Relaxed surfaces of ZrTe3 (P21/m)

Miller indices refer to the conventional cell with roughly a = 5.9 Å, b = 3.9 Å, c = 10.1 Å, beta = 97.9°. A slab's termination, or an adsorbate's site, needn't be the most stable one. Unless it was free, the lattice is the bulk crystal's, which may come from another functional.

A (001) slab (6 Te and 2 Zr atoms), relaxed in RPBE:
8
Lattice="3.9437 0 0 0 5.902 0 0 0 21.8235" pbc="T T F"
Te 2.958 0.76 7.46
Te 2.958 3.593 7.459
Zr 0.986 2.177 9.184
Te 0.986 5.13 10.369
Te 2.958 2.178 11.454
Zr 2.958 5.131 12.64
Te 0.986 0.645 14.363
Te 0.986 3.715 14.364

A (001) slab with N added as an adsorbate (1 N, 12 Te and 4 Zr atoms), relaxed in RPBE with the first 8 atoms held:
17
Lattice="3.9437 5.902 0 -3.9437 5.902 0 0 0 21.8235" pbc="T T F"
Te -0.986 3.593 6.209
Te -0.986 6.662 6.21
Te 2.958 6.662 6.21
Te -0.986 9.495 6.209
Zr 0.986 2.177 7.934
Zr 0.986 8.079 7.934
Te -2.958 5.13 9.119
Te 0.986 5.13 9.119
Te -0.963 2.147 10.202
Te -1.008 8.048 10.202
Zr 2.863 5.109 11.449
Zr -0.889 5.107 11.454
N 0.988 4.382 12.322
Te 0.981 9.472 12.985
Te 0.988 6.567 13.183
Te -2.957 6.459 13.321
Te 0.975 3.274 14.088

A (001) slab with N added as an adsorbate (1 N, 12 Te and 4 Zr atoms), relaxed in RPBE with the first 8 atoms held:
17
Lattice="3.9437 5.902 0 -3.9437 5.902 0 0 0 21.8235" pbc="T T F"
Te -0.986 3.593 6.209
Te -0.986 6.662 6.21
Te 2.958 6.662 6.21
Te -0.986 9.495 6.209
Zr 0.986 2.177 7.934
Zr 0.986 8.079 7.934
Te -2.958 5.13 9.119
Te 0.986 5.13 9.119
Te -0.942 1.833 10.184
Te -0.934 8.169 10.151
Zr -0.943 5.393 11.363
N -0.876 3.423 11.508
Zr 2.931 4.99 11.453
Te 0.864 3.422 12.95
Te -3.054 6.188 13.346
Te 0.917 6.485 13.316
Te 0.063 9.343 13.826

A (001) slab (12 Te and 4 Zr atoms), relaxed in RPBE with the first 8 atoms held:
16
Lattice="3.9437 5.902 0 -3.9437 5.902 0 0 0 21.8235" pbc="T T F"
Te -0.986 3.593 6.209
Te -0.986 6.662 6.21
Te 2.958 6.662 6.21
Te -0.986 9.495 6.209
Zr 0.986 2.177 7.934
Zr 0.986 8.079 7.934
Te -2.958 5.13 9.119
Te 0.986 5.13 9.119
Te -0.986 2.179 10.202
Te -0.986 8.081 10.202
Zr -0.986 5.132 11.404
Zr 2.958 5.132 11.404
Te 0.986 3.699 13.12
Te -2.958 6.567 13.12
Te 0.986 6.568 13.118
Te 0.986 9.6 13.121

A (001) slab with H added as an adsorbate (1 H, 12 Te and 4 Zr atoms), relaxed in RPBE with the first 8 atoms held:
17
Lattice="3.9437 5.902 0 -3.9437 5.902 0 0 0 21.8235" pbc="T T F"
Te -0.986 3.593 6.209
Te -0.986 6.662 6.21
Te 2.958 6.662 6.21
Te -0.986 9.495 6.209
Zr 0.986 2.177 7.934
Zr 0.986 8.079 7.934
Te -2.958 5.13 9.119
Te 0.986 5.13 9.119
Te -0.979 2.191 10.19
Te -0.993 8.093 10.19
Zr -0.932 5.116 11.385
Zr 2.905 5.116 11.385
Te -2.956 6.751 12.894
Te 0.987 6.654 13.105
Te 0.986 9.643 13.063
Te 0.986 3.801 13.27
H -2.971 6.46 14.563

A (001) slab with H added as an adsorbate (1 H, 12 Te and 4 Zr atoms), relaxed in RPBE with the first 8 atoms held:
17
Lattice="3.9437 5.902 0 -3.9437 5.902 0 0 0 21.8235" pbc="T T F"
Te -0.986 3.593 6.209
Te -0.986 6.662 6.21
Te 2.958 6.662 6.21
Te -0.986 9.495 6.209
Zr 0.986 2.177 7.934
Zr 0.986 8.079 7.934
Te -2.958 5.13 9.119
Te 0.986 5.13 9.119
Te -0.986 2.179 10.195
Te -0.986 8.081 10.202
Zr 2.958 5.123 11.35
Zr -0.986 5.153 11.369
H -0.986 6.437 12.988
Te 0.985 3.712 13.118
Te 0.987 9.614 13.118
Te -3.081 6.577 13.244
Te 1.109 6.577 13.244

A (001) slab with OH added as an adsorbate (1 H, 1 O, 12 Te and 4 Zr atoms), relaxed in RPBE with the first 8 atoms held:
18
Lattice="3.9437 5.902 0 -3.9437 5.902 0 0 0 21.8235" pbc="T T F"
Te -0.986 3.593 6.209
Te -0.986 6.662 6.21
Te 2.958 6.662 6.21
Te -0.986 9.495 6.209
Zr 0.986 2.177 7.934
Zr 0.986 8.079 7.934
Te -2.958 5.13 9.119
Te 0.986 5.13 9.119
Te -0.985 8.109 10.146
Te -0.986 2.14 10.219
Zr -0.986 5.157 11.327
Zr 2.957 5.094 11.382
H -0.989 7.416 12.697
O -0.99 6.468 12.934
Te 0.966 3.75 13.164
Te 1.003 9.652 13.164
Te 0.398 0.693 13.67
Te 1.567 6.595 13.669

A (001) slab with OH added as an adsorbate (1 H, 1 O, 12 Te and 4 Zr atoms), relaxed in RPBE with the first 8 atoms held:
18
Lattice="3.9437 5.902 0 -3.9437 5.902 0 0 0 21.8235" pbc="T T F"
Te -0.986 3.593 6.209
Te -0.986 6.662 6.21
Te 2.958 6.662 6.21
Te -0.986 9.495 6.209
Zr 0.986 2.177 7.934
Zr 0.986 8.079 7.934
Te -2.958 5.13 9.119
Te 0.986 5.13 9.119
Te -0.885 2.713 9.959
Te -0.893 7.996 10.232
O 2.732 6.952 11.164
Zr -0.956 5.132 11.549
Zr 3.021 4.85 11.571
H 2.175 7.308 11.894
Te 0.973 3.37 13.053
Te 1.067 9.285 13.2
Te -2.939 6.243 13.449
Te 0.908 6.152 13.66

A (001) slab with S added as an adsorbate (1 S, 12 Te and 4 Zr atoms), relaxed in RPBE with the first 8 atoms held:
17
Lattice="3.9437 5.902 0 -3.9437 5.902 0 0 0 21.8235" pbc="T T F"
Te -0.986 3.593 6.209
Te -0.986 6.662 6.21
Te 2.958 6.662 6.21
Te -0.986 9.495 6.209
Zr 0.986 2.177 7.934
Zr 0.986 8.079 7.934
Te -2.958 5.13 9.119
Te 0.986 5.13 9.119
Te -0.986 2.196 10.219
Te -0.986 8.04 10.168
Zr 2.958 5.169 11.258
Zr -0.986 5.065 11.49
Te -3.018 6.491 13.118
Te 1.046 6.491 13.118
Te 1.442 3.501 13.278
Te 0.529 9.403 13.278
S -0.986 4.046 13.884

A (001) slab with S added as an adsorbate (1 S, 12 Te and 4 Zr atoms), relaxed in RPBE with the first 8 atoms held:
17
Lattice="3.9437 5.902 0 -3.9437 5.902 0 0 0 21.8235" pbc="T T F"
Te -0.986 3.593 6.209
Te -0.986 6.662 6.21
Te 2.958 6.662 6.21
Te -0.986 9.495 6.209
Zr 0.986 2.177 7.934
Zr 0.986 8.079 7.934
Te -2.958 5.13 9.119
Te 0.986 5.13 9.119
Te -1.004 2.198 10.199
Te -0.967 8.1 10.199
Zr -0.953 5.114 11.391
Zr 2.925 5.114 11.391
Te -2.958 6.839 12.738
Te 0.986 6.645 12.988
Te 0.985 3.83 13.269
Te 0.985 9.701 13.421
S -2.957 5.843 14.969

A (001) slab with S added as an adsorbate (1 S, 12 Te and 4 Zr atoms), relaxed in RPBE with the first 8 atoms held:
17
Lattice="3.9437 5.902 0 -3.9437 5.902 0 0 0 21.8235" pbc="T T F"
Te -0.986 3.593 6.209
Te -0.986 6.662 6.21
Te 2.958 6.662 6.21
Te -0.986 9.495 6.209
Zr 0.986 2.177 7.934
Zr 0.986 8.079 7.934
Te -2.958 5.13 9.119
Te 0.986 5.13 9.119
Te -0.964 2.179 10.209
Te -1.008 8.081 10.209
Zr -0.937 5.141 11.388
Zr 2.908 5.141 11.388
Te 0.986 9.608 12.999
Te 0.986 3.745 13.136
Te 0.986 6.613 13.128
Te -2.958 6.645 13.212
S -2.958 6.693 15.512

A (001) slab (6 Te and 2 Zr atoms), relaxed in r2SCAN+rVV10:
8
Lattice="3.9437 0 0 0 5.902 0 0 0 21.8287" pbc="T T F"
Te 2.958 0.787 7.525
Te 2.958 3.565 7.529
Zr 0.986 2.175 9.24
Te 0.986 5.129 10.372
Te 2.958 2.179 11.457
Zr 2.958 5.132 12.588
Te 0.986 0.618 14.303
Te 0.986 3.742 14.3

A (001) slab with H added as an adsorbate (1 H, 12 Te and 4 Zr atoms), relaxed in r2SCAN+rVV10 with the first 8 atoms held:
17
Lattice="3.9437 5.902 0 -3.9437 5.902 0 0 0 21.8287" pbc="T T F"
Te -0.986 3.565 6.279
Te -0.986 6.689 6.275
Te 2.958 6.689 6.275
Te -0.986 9.467 6.279
Zr 0.986 2.175 7.99
Zr 0.986 8.077 7.99
Te -2.958 5.129 9.122
Te 0.986 5.129 9.122
Te -0.992 2.187 10.192
Te -0.979 8.089 10.192
Zr -1.034 5.107 11.346
Zr 3.006 5.107 11.346
Te 0.986 6.724 12.855
Te 0.986 3.726 12.992
Te -2.958 6.628 13.042
Te 0.986 9.681 13.169
H 0.986 6.45 14.507

A (001) slab with H added as an adsorbate (1 H, 12 Te and 4 Zr atoms), relaxed in r2SCAN+rVV10 with the first 8 atoms held:
17
Lattice="3.9437 5.902 0 -3.9437 5.902 0 0 0 21.8287" pbc="T T F"
Te -0.986 3.565 6.279
Te -0.986 6.689 6.275
Te 2.958 6.689 6.275
Te -0.986 9.467 6.279
Zr 0.986 2.175 7.99
Zr 0.986 8.077 7.99
Te -2.958 5.129 9.122
Te 0.986 5.129 9.122
Te -0.977 2.177 10.207
Te -0.988 8.086 10.196
Zr -0.992 5.12 11.306
Zr 2.921 5.148 11.315
H 3.382 6.526 12.911
Te 0.994 9.63 13.036
Te 1 3.731 13.052
Te 0.909 6.579 13.107
Te -2.747 6.593 13.289

A (001) slab with H added as an adsorbate (1 H, 12 Te and 4 Zr atoms), relaxed in r2SCAN+rVV10 with the first 8 atoms held:
17
Lattice="3.9437 5.902 0 -3.9437 5.902 0 0 0 21.8287" pbc="T T F"
Te -0.986 3.565 6.279
Te -0.986 6.689 6.275
Te 2.958 6.689 6.275
Te -0.986 9.467 6.279
Zr 0.986 2.175 7.99
Zr 0.986 8.077 7.99
Te -2.958 5.129 9.122
Te 0.986 5.129 9.122
Te -0.986 2.182 10.206
Te -0.986 8.082 10.199
Zr -0.986 5.134 11.311
Zr 2.958 5.152 11.322
H 2.958 6.462 12.931
Te 0.985 3.723 13.047
Te 0.986 9.625 13.047
Te -2.853 6.574 13.176
Te 0.881 6.574 13.176

A (001) slab with S added as an adsorbate (1 S, 12 Te and 4 Zr atoms), relaxed in r2SCAN+rVV10 with the first 8 atoms held:
17
Lattice="3.9437 5.902 0 -3.9437 5.902 0 0 0 21.8287" pbc="T T F"
Te -0.986 3.565 6.279
Te -0.986 6.689 6.275
Te 2.958 6.689 6.275
Te -0.986 9.467 6.279
Zr 0.986 2.175 7.99
Zr 0.986 8.077 7.99
Te -2.958 5.129 9.122
Te 0.986 5.129 9.122
Te -0.986 2.153 10.225
Te -0.986 8.109 10.166
Zr -0.986 5.079 11.227
Zr 2.958 5.198 11.437
Te 0.939 3.771 13.053
Te 1.033 9.673 13.053
Te -2.486 6.749 13.217
Te 0.514 6.749 13.217
S 2.958 6.325 13.742

A (001) slab with S added as an adsorbate (1 S, 12 Te and 4 Zr atoms), relaxed in r2SCAN+rVV10 with the first 8 atoms held:
17
Lattice="3.9437 5.902 0 -3.9437 5.902 0 0 0 21.8287" pbc="T T F"
Te -0.986 3.565 6.279
Te -0.986 6.689 6.275
Te 2.958 6.689 6.275
Te -0.986 9.467 6.279
Zr 0.986 2.175 7.99
Zr 0.986 8.077 7.99
Te -2.958 5.129 9.122
Te 0.986 5.129 9.122
Te -0.986 2.177 10.215
Te -0.982 8.08 10.214
Zr -0.927 5.127 11.335
Zr 2.899 5.126 11.335
Te -2.961 6.661 12.85
Te 0.985 9.513 12.879
Te 0.986 3.757 13.17
Te 0.984 6.505 13.163
S -2.946 5.158 14.809

A (001) slab with S added as an adsorbate (1 S, 12 Te and 4 Zr atoms), relaxed in r2SCAN+rVV10 with the first 8 atoms held:
17
Lattice="3.9437 5.902 0 -3.9437 5.902 0 0 0 21.8287" pbc="T T F"
Te -0.986 3.565 6.279
Te -0.986 6.689 6.275
Te 2.958 6.689 6.275
Te -0.986 9.467 6.279
Zr 0.986 2.175 7.99
Zr 0.986 8.077 7.99
Te -2.958 5.129 9.122
Te 0.986 5.129 9.122
Te -0.971 2.175 10.207
Te -1.001 8.077 10.207
Zr -0.938 5.14 11.358
Zr 2.91 5.14 11.358
Te 0.986 9.613 12.952
Te 0.986 3.747 13.064
Te 0.986 6.612 13.067
Te -2.958 6.65 13.08
S -2.958 6.713 15.351

A (001) slab (12 Te and 4 Zr atoms), relaxed in r2SCAN+rVV10 with the first 8 atoms held:
16
Lattice="3.9437 5.902 0 -3.9437 5.902 0 0 0 21.8287" pbc="T T F"
Te -0.986 3.565 6.279
Te -0.986 6.689 6.275
Te 2.958 6.689 6.275
Te -0.986 9.467 6.279
Zr 0.986 2.175 7.99
Zr 0.986 8.077 7.99
Te -2.958 5.129 9.122
Te 0.986 5.129 9.122
Te -0.986 2.179 10.205
Te -0.986 8.081 10.204
Zr -0.986 5.13 11.362
Zr 2.958 5.13 11.362
Te 0.986 3.707 13.039
Te 0.985 9.609 13.039
Te -2.957 6.542 13.056
Te 0.985 6.542 13.056

A (001) slab (12 Te and 4 Zr atoms), relaxed in HSE06+D4 with the first 8 atoms held:
16
Lattice="3.9437 5.902 0 -3.9437 5.902 0 0 0 21.8287" pbc="T T F"
Te -0.986 3.565 6.279
Te -0.986 6.689 6.275
Te 2.958 6.689 6.275
Te -0.986 9.467 6.279
Zr 0.986 2.175 7.99
Zr 0.986 8.077 7.99
Te -2.958 5.129 9.122
Te 0.986 5.129 9.122
Te -0.986 2.175 10.189
Te -0.986 8.077 10.189
Zr -0.986 5.128 11.297
Zr 2.958 5.128 11.297
Te 0.986 3.75 12.977
Te -2.958 6.492 12.996
Te 0.986 6.492 12.996
Te 0.986 9.652 12.977

A (001) slab with S added as an adsorbate (1 S, 12 Te and 4 Zr atoms), relaxed in HSE06+D4 with the first 8 atoms held:
17
Lattice="3.9437 5.902 0 -3.9437 5.902 0 0 0 21.8287" pbc="T T F"
Te -0.986 3.565 6.279
Te -0.986 6.689 6.275
Te 2.958 6.689 6.275
Te -0.986 9.467 6.279
Zr 0.986 2.175 7.99
Zr 0.986 8.077 7.99
Te -2.958 5.129 9.122
Te 0.986 5.129 9.122
Te -0.988 2.18 10.181
Te -0.983 8.081 10.181
Zr -0.931 5.127 11.305
Zr 2.904 5.127 11.305
Te -2.958 6.679 12.753
Te 0.987 9.508 12.8
Te 0.986 3.776 13.093
Te 0.986 6.492 13.084
S -2.953 5.174 14.68

A (001) slab with S added as an adsorbate (1 S, 12 Te and 4 Zr atoms), relaxed in HSE06+D4 with the first 8 atoms held:
17
Lattice="3.9437 5.902 0 -3.9437 5.902 0 0 0 21.8287" pbc="T T F"
Te -0.986 3.565 6.279
Te -0.986 6.689 6.275
Te 2.958 6.689 6.275
Te -0.986 9.467 6.279
Zr 0.986 2.175 7.99
Zr 0.986 8.077 7.99
Te -2.958 5.129 9.122
Te 0.986 5.129 9.122
Te -0.986 8.12 10.139
Te -0.986 2.163 10.186
Zr -0.986 5.096 11.176
Zr 2.958 5.196 11.364
Te 0.925 3.796 12.996
Te 1.046 9.698 12.996
Te -2.544 6.776 13.062
Te 0.572 6.776 13.062
S 2.958 6.192 13.703

A (001) slab with N added as an adsorbate (1 N, 12 Te and 4 Zr atoms), relaxed in r2SCAN+rVV10 with the first 8 atoms held:
17
Lattice="3.9437 5.902 0 -3.9437 5.902 0 0 0 21.8287" pbc="T T F"
Te -0.986 3.565 6.279
Te -0.986 6.689 6.275
Te 2.958 6.689 6.275
Te -0.986 9.467 6.279
Zr 0.986 2.175 7.99
Zr 0.986 8.077 7.99
Te -2.958 5.129 9.122
Te 0.986 5.129 9.122
Te -0.958 2.145 10.211
Te -1.014 8.047 10.211
Zr -0.894 5.09 11.407
Zr 2.866 5.09 11.407
N 0.986 4.394 12.254
Te 0.986 9.455 12.933
Te 0.986 6.556 13.105
Te -2.958 6.43 13.205
Te 0.986 3.223 13.941

A (001) slab with N added as an adsorbate (1 N, 12 Te and 4 Zr atoms), relaxed in r2SCAN+rVV10 with the first 8 atoms held:
17
Lattice="3.9437 5.902 0 -3.9437 5.902 0 0 0 21.8287" pbc="T T F"
Te -0.986 3.565 6.279
Te -0.986 6.689 6.275
Te 2.958 6.689 6.275
Te -0.986 9.467 6.279
Zr 0.986 2.175 7.99
Zr 0.986 8.077 7.99
Te -2.958 5.129 9.122
Te 0.986 5.129 9.122
Te -0.986 2.098 10.162
Te -0.986 8.372 10.233
Zr -0.986 4.928 11.347
Zr 2.958 5.245 11.374
N -0.986 6.803 11.452
Te 1.041 3.966 13.27
Te 0.931 9.868 13.27
Te 0.432 0.965 13.452
Te 1.54 6.867 13.452

A (001) slab (6 Te and 2 Zr atoms), relaxed in r2SCAN:
8
Lattice="3.9437 0 0 0 5.902 0 0 0 21.8231" pbc="T T F"
Te 2.958 0.772 7.529
Te 2.958 3.546 7.473
Zr 0.986 2.178 9.226
Te 0.986 5.126 10.371
Te 2.958 2.182 11.452
Zr 2.958 5.129 12.597
Te 0.986 0.633 14.294
Te 0.986 3.761 14.35

A (001) slab with H added as an adsorbate (1 H, 12 Te and 4 Zr atoms), relaxed in r2SCAN with the first 8 atoms held:
17
Lattice="3.9437 5.902 0 -3.9437 5.902 0 0 0 21.8231" pbc="T T F"
Te -0.986 3.546 6.223
Te -0.986 9.448 6.223
Te -0.986 6.674 6.279
Te 2.958 6.674 6.279
Zr 0.986 2.178 7.976
Zr 0.986 8.08 7.976
Te -2.958 5.126 9.121
Te 0.986 5.126 9.121
Te -0.993 2.188 10.184
Te -0.979 8.09 10.184
Zr -1.035 5.105 11.352
Zr 3.007 5.105 11.352
Te 0.986 6.724 12.871
Te 0.986 3.727 13.006
Te -2.958 6.626 13.058
Te 0.986 9.681 13.183
H 0.986 6.447 14.52

A (001) slab with H added as an adsorbate (1 H, 12 Te and 4 Zr atoms), relaxed in r2SCAN with the first 8 atoms held:
17
Lattice="3.9437 5.902 0 -3.9437 5.902 0 0 0 21.8231" pbc="T T F"
Te -0.986 3.546 6.223
Te -0.986 9.448 6.223
Te -0.986 6.674 6.279
Te 2.958 6.674 6.279
Zr 0.986 2.178 7.976
Zr 0.986 8.08 7.976
Te -2.958 5.126 9.121
Te 0.986 5.126 9.121
Te -0.983 2.184 10.188
Te -0.994 8.08 10.199
Zr -0.945 5.147 11.316
Zr 2.961 5.114 11.31
H -1.437 6.552 12.91
Te 0.981 9.632 13.043
Te 0.969 3.733 13.072
Te 1.056 6.58 13.11
Te -3.179 6.595 13.307

A (001) slab with H added as an adsorbate (1 H, 12 Te and 4 Zr atoms), relaxed in r2SCAN with the first 8 atoms held:
17
Lattice="3.9437 5.902 0 -3.9437 5.902 0 0 0 21.8231" pbc="T T F"
Te -0.986 3.546 6.223
Te -0.986 9.448 6.223
Te -0.986 6.674 6.279
Te 2.958 6.674 6.279
Zr 0.986 2.178 7.976
Zr 0.986 8.08 7.976
Te -2.958 5.126 9.121
Te 0.986 5.126 9.121
Te -0.986 2.181 10.196
Te -0.986 8.081 10.194
Zr -0.986 5.127 11.314
Zr 2.958 5.15 11.326
H 2.958 6.449 12.944
Te 0.985 3.722 13.059
Te 0.987 9.624 13.059
Te -2.859 6.568 13.179
Te 0.888 6.568 13.179

A (001) slab with S added as an adsorbate (1 S, 12 Te and 4 Zr atoms), relaxed in r2SCAN with the first 8 atoms held:
17
Lattice="3.9437 5.902 0 -3.9437 5.902 0 0 0 21.8231" pbc="T T F"
Te -0.986 3.546 6.223
Te -0.986 9.448 6.223
Te -0.986 6.674 6.279
Te 2.958 6.674 6.279
Zr 0.986 2.178 7.976
Zr 0.986 8.08 7.976
Te -2.958 5.126 9.121
Te 0.986 5.126 9.121
Te -0.986 2.195 10.217
Te -0.986 8.05 10.157
Zr 2.958 5.167 11.235
Zr -0.986 5.052 11.442
Te -3.005 6.475 13.066
Te 1.033 6.475 13.066
Te 1.46 3.496 13.241
Te 0.512 9.398 13.241
S -0.986 3.939 13.754

A (001) slab with S added as an adsorbate (1 S, 12 Te and 4 Zr atoms), relaxed in r2SCAN with the first 8 atoms held:
17
Lattice="3.9437 5.902 0 -3.9437 5.902 0 0 0 21.8231" pbc="T T F"
Te -0.986 3.546 6.223
Te -0.986 9.448 6.223
Te -0.986 6.674 6.279
Te 2.958 6.674 6.279
Zr 0.986 2.178 7.976
Zr 0.986 8.08 7.976
Te -2.958 5.126 9.121
Te 0.986 5.126 9.121
Te -0.964 2.196 10.2
Te -1.008 8.098 10.2
Zr -1.023 5.097 11.361
Zr 2.994 5.098 11.361
Te 0.985 6.8 12.687
Te -2.957 6.578 12.998
Te 0.987 9.698 13.197
Te 0.986 3.76 13.323
S 0.984 5.749 14.866

A (001) slab with S added as an adsorbate (1 S, 12 Te and 4 Zr atoms), relaxed in r2SCAN with the first 8 atoms held:
17
Lattice="3.9437 5.902 0 -3.9437 5.902 0 0 0 21.8231" pbc="T T F"
Te -0.986 3.546 6.223
Te -0.986 9.448 6.223
Te -0.986 6.674 6.279
Te 2.958 6.674 6.279
Zr 0.986 2.178 7.976
Zr 0.986 8.08 7.976
Te -2.958 5.126 9.121
Te 0.986 5.126 9.121
Te -0.97 2.18 10.201
Te -1.002 8.082 10.201
Zr -1.035 5.115 11.364
Zr 3.007 5.115 11.364
Te 0.986 6.54 12.956
Te 0.986 3.613 13.122
Te -2.958 6.509 13.073
Te 0.986 9.553 13.083
S 0.986 3.539 15.392

A (001) slab (12 Te and 4 Zr atoms), relaxed in r2SCAN with the first 8 atoms held:
16
Lattice="3.9437 5.902 0 -3.9437 5.902 0 0 0 21.8231" pbc="T T F"
Te -0.986 3.546 6.223
Te -0.986 9.448 6.223
Te -0.986 6.674 6.279
Te 2.958 6.674 6.279
Zr 0.986 2.178 7.976
Zr 0.986 8.08 7.976
Te -2.958 5.126 9.121
Te 0.986 5.126 9.121
Te -0.986 2.18 10.198
Te -0.986 8.08 10.199
Zr -0.986 5.127 11.368
Zr 2.958 5.128 11.367
Te 0.986 3.719 13.075
Te -2.957 6.546 13.058
Te 0.985 6.546 13.058
Te 0.985 9.621 13.075

A (001) slab with N added as an adsorbate (1 N, 12 Te and 4 Zr atoms), relaxed in r2SCAN with the first 8 atoms held:
17
Lattice="3.9437 5.902 0 -3.9437 5.902 0 0 0 21.8231" pbc="T T F"
Te -0.986 3.546 6.223
Te -0.986 9.448 6.223
Te -0.986 6.674 6.279
Te 2.958 6.674 6.279
Zr 0.986 2.178 7.976
Zr 0.986 8.08 7.976
Te -2.958 5.126 9.121
Te 0.986 5.126 9.121
Te -1.021 2.085 10.154
Te -1.021 8.412 10.185
Zr -1.022 4.857 11.309
Zr 2.993 5.267 11.424
N -1.125 6.832 11.483
Te -2.772 6.822 12.894
Te 1.045 9.645 13.211
Te 1.067 4.044 13.264
Te 1.805 6.782 13.711

A (001) slab with N added as an adsorbate (1 N, 12 Te and 4 Zr atoms), relaxed in r2SCAN with the first 8 atoms held:
17
Lattice="3.9437 5.902 0 -3.9437 5.902 0 0 0 21.8231" pbc="T T F"
Te -0.986 3.546 6.223
Te -0.986 9.448 6.223
Te -0.986 6.674 6.279
Te 2.958 6.674 6.279
Zr 0.986 2.178 7.976
Zr 0.986 8.08 7.976
Te -2.958 5.126 9.121
Te 0.986 5.126 9.121
Te -0.986 2.095 10.157
Te -0.986 8.372 10.228
Zr -0.986 4.925 11.351
Zr 2.958 5.247 11.387
N -0.986 6.796 11.438
Te 1.039 3.976 13.29
Te 0.933 9.878 13.29
Te 0.427 0.972 13.483
Te 1.545 6.874 13.483

A (001) slab with N added as an adsorbate (1 N, 12 Te and 4 Zr atoms), relaxed in r2SCAN with the first 8 atoms held:
17
Lattice="3.9437 5.902 0 -3.9437 5.902 0 0 0 21.8231" pbc="T T F"
Te -0.986 3.546 6.223
Te -0.986 9.448 6.223
Te -0.986 6.674 6.279
Te 2.958 6.674 6.279
Zr 0.986 2.178 7.976
Zr 0.986 8.08 7.976
Te -2.958 5.126 9.121
Te 0.986 5.126 9.121
Te -0.958 2.206 10.207
Te -1.013 8.11 10.205
Zr -1.077 5.16 11.414
Zr 3.052 5.161 11.418
N -2.954 5.853 12.275
Te 0.984 6.695 12.941
Te 0.987 9.597 13.123
Te 0.988 3.823 13.231
Te -2.954 7.026 13.963

A (001) slab with O added as an adsorbate (1 O, 12 Te and 4 Zr atoms), relaxed in RPBE with the first 8 atoms held:
17
Lattice="3.9437 5.902 0 -3.9437 5.902 0 0 0 21.8235" pbc="T T F"
Te -0.986 3.593 6.209
Te -0.986 6.662 6.21
Te 2.958 6.662 6.21
Te -0.986 9.495 6.209
Zr 0.986 2.177 7.934
Zr 0.986 8.079 7.934
Te -2.958 5.13 9.119
Te 0.986 5.13 9.119
Te -0.985 2.103 10.237
Te -0.992 8.108 10.154
Zr 2.958 5.076 11.347
Zr -0.957 5.172 11.418
O -0.75 6.345 12.884
Te 1.081 3.591 13.064
Te 0.99 9.592 13.058
Te 1.38 6.34 13.626
Te -3.578 6.307 13.874

A (001) slab with O added as an adsorbate (1 O, 12 Te and 4 Zr atoms), relaxed in RPBE with the first 8 atoms held:
17
Lattice="3.9437 5.902 0 -3.9437 5.902 0 0 0 21.8235" pbc="T T F"
Te -0.986 3.593 6.209
Te -0.986 6.662 6.21
Te 2.958 6.662 6.21
Te -0.986 9.495 6.209
Zr 0.986 2.177 7.934
Zr 0.986 8.079 7.934
Te -2.958 5.13 9.119
Te 0.986 5.13 9.119
Te -0.986 2.097 10.234
Te -0.986 8.111 10.152
Zr 2.958 5.074 11.326
Zr -0.986 5.189 11.474
O -0.986 6.359 12.909
Te 1.042 3.657 13.083
Te 0.93 9.559 13.083
Te -3.498 6.387 13.73
Te 1.526 6.387 13.73

A (001) slab with CO added as an adsorbate (1 C, 1 O, 12 Te and 4 Zr atoms), relaxed in RPBE with the first 8 atoms held:
18
Lattice="3.9437 5.902 0 -3.9437 5.902 0 0 0 21.8235" pbc="T T F"
Te -0.986 3.593 6.209
Te -0.986 6.662 6.21
Te 2.958 6.662 6.21
Te -0.986 9.495 6.209
Zr 0.986 2.177 7.934
Zr 0.986 8.079 7.934
Te -2.958 5.13 9.119
Te 0.986 5.13 9.119
Te -0.986 2.178 10.201
Te -0.986 8.082 10.2
Zr -0.986 5.128 11.402
Zr 2.958 5.131 11.401
Te 0.989 3.697 13.125
Te -2.957 6.569 13.109
Te 0.986 6.569 13.109
Te 0.982 9.599 13.125
C -0.986 4.105 17.379
O -0.986 5.243 17.437
